Relaxed crystal structures

ZrTiSb2 (P21), relaxed in r2SCAN:
{"group": "P2_1", "cell": {"a": 5.542, "b": 5.554, "c": 5.545, "beta": 89.63}, "sites": [["Zr", "2a", 0.1439, 0.1435, 0.8922], ["Ti", "2a", 0.3582, 0.8601, 0.3905], ["Sb", "2a", 0.836, 0.8452, 0.5899], ["Sb", "2a", 0.6536, 0.1587, 0.0977]]}

ZrNbSnSb (P21), relaxed in r2SCAN:
{"group": "P2_1", "cell": {"a": 5.572, "b": 5.56, "c": 5.548, "beta": 87.75}, "sites": [["Zr", "2a", 0.1556, 0.1435, 0.8912], ["Nb", "2a", 0.3743, 0.8635, 0.3919], ["Sn", "2a", 0.8512, 0.8524, 0.5906], ["Sb", "2a", 0.6605, 0.1589, 0.0974]]}

HfZrSb2 (P21), relaxed in r2SCAN:
{"group": "P2_1", "cell": {"a": 5.642, "b": 5.644, "c": 5.64, "beta": 89.94}, "sites": [["Zr", "2a", 0.1443, 0.1435, 0.8928], ["Hf", "2a", 0.3565, 0.8562, 0.3945], ["Sb", "2a", 0.8421, 0.8427, 0.5934], ["Sb", "2a", 0.6566, 0.1567, 0.0926]]}

Zr2SiAs3 (Pmc21), relaxed in r2SCAN:
{"group": "Pmc2_1", "cell": {"a": 3.634, "b": 9.18, "c": 6.685}, "sites": [["Zr", "2a", 0, 0.0921, 0.224], ["As", "2a", 0, 0.3957, 0.0833], ["Si", "2a", 0, 0.7959, 0.1255], ["Zr", "2b", 0.5, 0.4173, 0.7692], ["As", "2b", 0.5, 0.107, 0.8872], ["As", "2b", 0.5, 0.7132, 0.8937]]}

Zr2GeAs3 (Pmc21), relaxed in r2SCAN:
{"group": "Pmc2_1", "cell": {"a": 3.675, "b": 9.211, "c": 6.749}, "sites": [["Zr", "2a", 0, 0.0929, 0.224], ["As", "2a", 0, 0.3994, 0.0835], ["Ge", "2a", 0, 0.795, 0.126], ["Zr", "2b", 0.5, 0.4163, 0.7711], ["As", "2b", 0.5, 0.1008, 0.8987], ["As", "2b", 0.5, 0.7099, 0.8864]]}

Zr2GeSb3 (Pmc21), relaxed in r2SCAN:
{"group": "Pmc2_1", "cell": {"a": 3.918, "b": 9.635, "c": 7.224}, "sites": [["Zr", "2a", 0, 0.083, 0.232], ["Sb", "2a", 0, 0.3959, 0.0696], ["Ge", "2a", 0, 0.7965, 0.1259], ["Zr", "2b", 0.5, 0.4118, 0.7552], ["Sb", "2b", 0.5, 0.1084, 0.9105], ["Sb", "2b", 0.5, 0.7112, 0.8795]]}
